Relaxed point defects in RbLuSe2 (P63/mmc)

Each is one defect in a periodic cell, named by the atoms that it adds and removes. Nearby atoms may have rearranged, and its site needn't be the most stable one. Unless it was free, the lattice is the bulk crystal's, which may come from another functional.

One Se vacancy (Lu14Rb14Se27, charge +2), loosely relaxed in r2SCAN+rVV10:
55
Lattice="8.218 7.117 0 -2.0545 10.6754 0 0 0 15.7813" pbc="T T T"
Lu 0.054 7.05 0.029
Lu 4.146 7.187 0.03
Lu 1.981 10.671 0.029
Lu 4.111 14.227 0.056
Se 2.09 5.879 1.541
Se 6.223 5.962 1.531
Se -0.059 9.488 1.536
Se 4.133 9.536 1.538
Se 6.165 12.976 1.53
Se 1.996 13.082 1.535
Rb 4.143 4.749 4.008
Rb 0.01 4.779 4.033
Rb 2.054 8.299 3.983
Rb 6.132 8.29 4.033
Rb 0.028 11.839 4.033
Rb 4.09 11.883 4.007
Rb 6.153 15.387 4.006
Se 0 2.371 6.326
Se 2.062 5.938 6.356
Se 6.162 5.927 6.372
Se 0.001 9.479 6.356
Se 4.098 9.488 6.357
Se 2.057 13.047 6.371
Se 6.163 13.047 6.372
Lu 2.063 3.565 7.882
Lu 0.011 7.116 7.902
Lu 4.109 7.122 7.903
Lu -2.051 10.667 7.885
Lu 2.051 10.669 7.9
Lu 6.157 10.674 7.884
Lu 4.112 14.232 7.915
Se 0.01 4.73 9.408
Se 4.108 4.756 9.433
Se 2.059 8.303 9.436
Se 6.178 8.313 9.411
Se 4.104 11.848 9.432
Se -0.011 11.865 9.409
Se 6.184 15.417 9.432
Rb 0.002 2.373 11.788
Rb 2.021 5.94 11.8
Rb 6.213 5.973 11.753
Rb 0.029 9.519 11.799
Rb 4.122 9.45 11.799
Rb 6.181 12.985 11.755
Rb 1.998 13.063 11.755
Se 4.24 4.829 14.192
Se 3.981 11.919 14.19
Se 6.183 15.275 14.198
Se 2.058 8.303 14.292
Se 0.006 4.645 14.368
Se 6.249 8.351 14.363
Se -0.081 11.911 14.366
Lu 2.306 3.712 15.611
Lu 5.913 10.809 15.614
Lu 6.169 17.511 15.615

One Lu vacancy (Lu13Rb14Se28, charge -3), relaxed in r2SCAN+rVV10:
55
Lattice="8.218 7.117 0 -2.0545 10.6754 0 0 0 15.7813" pbc="T T T"
Lu 2.016 3.484 0.009
Lu 4.2 7.112 0.007
Lu -0.039 7.186 0.002
Se 2.053 5.93 1.48
Se 4.134 9.503 1.538
Se 2.06 13.019 1.535
Se 6.144 13.052 1.536
Se 0.012 2.505 1.603
Se 6.031 5.852 1.61
Se 0.127 9.41 1.6
Rb 6.225 8.277 3.804
Rb -0.042 11.818 3.804
Rb 6.158 15.479 3.8
Rb 4.004 4.687 3.878
Rb 0.009 4.85 3.876
Rb 2.153 8.238 3.875
Rb 4.111 11.861 3.867
Se 0.012 2.376 6.353
Se 2.054 5.928 6.393
Se 6.153 5.935 6.354
Se -0.002 9.474 6.355
Se 4.123 9.483 6.352
Se 2.042 13.035 6.355
Se 6.162 13.06 6.354
Lu 2.06 3.548 7.902
Lu -0.006 7.116 7.903
Lu 4.116 7.124 7.901
Lu -2.052 10.675 7.886
Lu 2.053 10.665 7.875
Lu 6.175 10.671 7.874
Lu 4.109 14.238 7.873
Se 0.008 4.728 9.422
Se 4.126 4.753 9.419
Se 2.046 8.306 9.423
Se 6.17 8.313 9.422
Se 0.016 11.852 9.422
Se 4.116 11.859 9.384
Se 6.157 15.414 9.421
Rb 2.06 5.926 11.908
Rb 4.018 9.548 11.901
Rb 6.163 12.937 11.9
Rb 2.167 13.099 11.899
Rb 0.013 2.309 11.975
Rb 6.213 5.969 11.972
Rb -0.053 9.51 11.973
Se 0.029 4.734 14.238
Se 4.111 4.766 14.24
Se 2.04 8.281 14.237
Se 6.045 8.376 14.175
Se 0.141 11.934 14.169
Se 6.162 15.28 14.173
Se 4.121 11.856 14.296
Lu 6.213 10.599 15.772
Lu 1.974 10.672 15.768
Lu 4.156 14.303 15.767

One interstitial Se atom (Lu14Rb14Se29, charge -2), relaxed in r2SCAN+rVV10:
57
Lattice="8.218 7.117 0 -2.0545 10.6754 0 0 0 15.7813" pbc="T T T"
Lu -2.054 10.671 0.551
Se 0.007 2.696 1.413
Se 5.874 5.762 1.41
Se 0.297 9.336 1.412
Se 4.106 9.522 1.405
Se 2.087 13.043 1.401
Se 6.141 13.026 1.402
Se 2.05 5.933 1.469
Se 6.153 17.776 3.237
Rb -0.005 4.75 3.91
Rb 4.111 4.736 3.91
Rb 2.065 8.307 3.916
Rb 4.103 11.865 3.861
Rb 5.776 8.517 4.005
Rb 0.363 12.106 3.986
Rb 6.217 14.963 3.999
Se -0.013 2.417 6.385
Se 2.052 5.929 6.371
Se 6.123 5.901 6.388
Se 0.038 9.476 6.389
Se 4.042 9.534 6.474
Se 6.153 12.967 6.481
Se 2.117 13.078 6.477
Lu 8.215 7.117 7.799
Lu 2.035 3.56 7.917
Lu 0.012 7.129 7.918
Lu 4.113 7.103 7.917
Lu 6.166 10.643 7.972
Lu 2.027 10.681 7.969
Lu 4.129 14.253 7.97
Se 6.188 8.256 9.432
Se -0.046 11.863 9.428
Se 6.194 15.463 9.427
Se 0.005 4.75 9.467
Se 4.102 4.747 9.466
Se 2.057 8.296 9.471
Se 4.111 11.864 9.504
Rb 2.055 5.931 11.8
Rb 4.198 9.441 11.85
Rb -0.009 2.332 11.879
Rb 6.209 5.945 11.877
Rb -0.032 9.521 11.876
Rb 1.972 13 11.851
Rb 6.17 13.153 11.852
Se 4.083 4.742 14.087
Se 0.015 4.777 14.093
Se 2.081 8.285 14.088
Se 4.122 11.865 14.099
Se 6.237 8.257 14.296
Se -0.073 11.825 14.293
Se 6.176 15.517 14.304
Lu 2.064 10.67 15.65
Lu 4.099 14.239 15.65
Lu 2.056 3.576 15.67
Lu 0.023 7.121 15.676
Lu 4.1 7.107 15.684
Lu 6.18 10.683 15.659

One interstitial Lu atom (Lu15Rb14Se28, charge +3), relaxed in r2SCAN+rVV10:
57
Lattice="8.218 7.117 0 -2.0545 10.6754 0 0 0 15.7813" pbc="T T T"
Lu 4.114 7.143 0.016
Lu 0.059 7.196 0
Lu 8.162 7.289 0.017
Se 2.076 13.158 1.428
Se -0.066 2.524 1.541
Se 2.081 6.016 1.549
Se 6.229 13.188 1.512
Se 6.192 6.023 1.568
Se 0.148 9.712 1.638
Se 3.941 9.729 1.626
Lu 2.033 11.134 3.016
Rb 4.146 4.682 3.997
Rb 0.205 4.762 4.014
Rb 5.931 8.247 3.954
Rb 6.121 15.33 4
Rb -1.014 11.566 4.148
Rb 2.013 8.018 4.175
Rb 5.026 11.674 4.151
Se 1.992 12.394 5.443
Se 6.19 5.922 6.378
Se -0.086 9.383 6.398
Se 4.141 9.41 6.39
Se -0.144 2.474 6.486
Se 2.086 5.859 6.478
Se 6.265 13.109 6.547
Lu 2.031 10.622 7.731
Lu 1.868 3.618 8.03
Lu 0.069 7.149 8.026
Lu 4.143 7.093 7.961
Lu 8.2 7.167 7.954
Lu 6.074 10.697 8.027
Lu 4.297 14.351 8.014
Se 4.123 4.659 9.348
Se 0.064 11.882 9.326
Se 3.976 11.936 9.339
Se 2.114 8.365 9.438
Se 6.153 8.299 9.5
Se 6.206 15.5 9.531
Se -0.039 4.764 9.56
Rb -0.019 2.378 11.848
Rb 2.131 5.984 11.816
Rb 0.066 9.595 11.813
Rb 4.133 9.614 11.804
Rb 2.016 13.122 11.804
Rb 6.133 13.151 11.845
Rb 6.134 5.982 11.885
Se 0.001 4.877 14.234
Se 2.102 8.357 14.236
Se -0.058 11.998 14.246
Se 4.149 12.018 14.219
Se 4.126 4.823 14.299
Se 6.111 8.438 14.327
Se 6.262 15.592 14.302
Lu 2.055 10.785 15.445
Lu 4.23 14.401 15.745
Lu 1.986 3.7 15.752
Lu 6.177 10.845 15.762

Rb in place of one Lu atom (Lu13Rb15Se28, charge -2), relaxed in r2SCAN+rVV10:
56
Lattice="8.218 7.117 0 -2.0545 10.6754 0 0 0 15.7813" pbc="T T T"
Lu 2.061 3.548 0.001
Se 2.055 5.936 1.493
Se 4.162 9.505 1.539
Se 2.047 13.003 1.536
Se 6.132 13.077 1.543
Se 0.02 2.67 1.675
Se 5.893 5.788 1.671
Se 0.259 9.327 1.671
Rb 3.943 4.645 3.946
Rb 0.001 4.938 3.948
Rb 2.23 8.209 3.946
Rb 6.217 8.295 3.855
Rb -0.026 11.821 3.856
Rb 4.111 11.864 3.896
Rb 6.148 15.467 3.853
Se 0.018 2.382 6.347
Se 6.149 5.94 6.349
Se -0.001 9.472 6.35
Se 2.056 5.93 6.412
Se 4.132 9.493 6.36
Se 2.044 13.027 6.361
Se 6.151 13.066 6.365
Lu 0.003 0.003 7.885
Lu 2.065 3.544 7.903
Lu -0.01 7.119 7.902
Lu 4.121 7.133 7.901
Lu 2.05 10.662 7.872
Lu 6.184 10.671 7.872
Lu 4.104 14.249 7.872
Se 0.019 4.727 9.411
Se 4.124 4.769 9.412
Se 2.039 8.302 9.414
Se 6.169 8.319 9.426
Se 0.022 11.852 9.425
Se 4.117 11.862 9.36
Se 6.154 15.413 9.422
Rb 3.941 9.585 11.828
Rb 6.171 12.855 11.824
Rb 2.231 13.148 11.826
Rb 0.023 2.326 11.92
Rb 2.06 5.929 11.879
Rb 6.197 5.972 11.917
Rb -0.045 9.498 11.917
Se 5.915 8.467 14.099
Se 0.278 12.005 14.101
Se 6.152 15.123 14.094
Se 0.041 4.715 14.23
Se 4.127 4.789 14.235
Se 2.01 8.286 14.233
Se 4.119 11.859 14.278
Lu -0.014 7.119 15.777
Lu 4.125 7.129 15.775
Rb -2.051 10.675 15.777
Lu 2.051 10.664 15.774
Lu 6.186 10.673 15.774
Lu 4.114 14.246 15.769

Lu in place of one Rb atom (Lu15Rb13Se28, charge +2), relaxed in r2SCAN+rVV10:
56
Lattice="8.218 7.117 0 -2.0545 10.6754 0 0 0 15.7813" pbc="T T T"
Se -0.001 2.372 1.413
Se 2.026 5.91 1.418
Se 6.164 5.986 1.447
Se -0.005 9.522 1.415
Se 4.141 9.474 1.418
Se 2.002 13.022 1.446
Se 6.214 13.016 1.454
Rb 0.028 4.703 3.943
Rb 4.098 4.745 3.944
Rb 2.057 8.302 3.946
Rb 6.186 8.346 3.943
Rb 4.115 11.85 3.942
Rb -0.047 11.857 3.943
Rb 6.171 15.428 3.943
Se 6.165 5.989 6.427
Se 1.999 13.02 6.431
Se 6.213 13.014 6.426
Se 0.001 2.37 6.463
Se 2.031 5.908 6.459
Se -0.01 9.519 6.464
Se 4.137 9.479 6.46
Lu 4.084 7.09 7.947
Lu -0.003 7.152 7.944
Lu 2.09 10.662 7.946
Lu 4.113 14.232 7.887
Lu 2.039 3.542 8.001
Lu 8.208 7.138 8.001
Lu 6.189 10.669 7.996
Se 4.133 4.742 9.431
Se 4.105 11.875 9.432
Se 6.16 15.401 9.431
Se 2.059 8.302 9.451
Se 0.003 4.567 9.742
Se 6.316 8.399 9.742
Se -0.157 11.949 9.744
Rb 6.158 5.818 11.825
Rb 2.175 5.992 11.826
Rb -0.001 9.358 11.825
Rb 3.992 9.555 11.827
Rb 2.158 13.096 11.825
Rb 6.07 13.114 11.826
Lu -0.002 2.377 11.859
Se 0.005 4.555 13.907
Se 6.328 8.406 13.91
Se -0.159 11.948 13.915
Se 4.132 4.741 14.226
Se 2.056 8.301 14.212
Se 4.107 11.874 14.219
Se 6.16 15.407 14.224
Lu 2.042 3.54 15.662
Lu 4.076 7.083 15.716
Lu 8.207 7.138 15.663
Lu -0.009 7.163 15.718
Lu 2.101 10.663 15.714
Lu 6.187 10.676 15.664
Lu 4.115 14.229 15.763
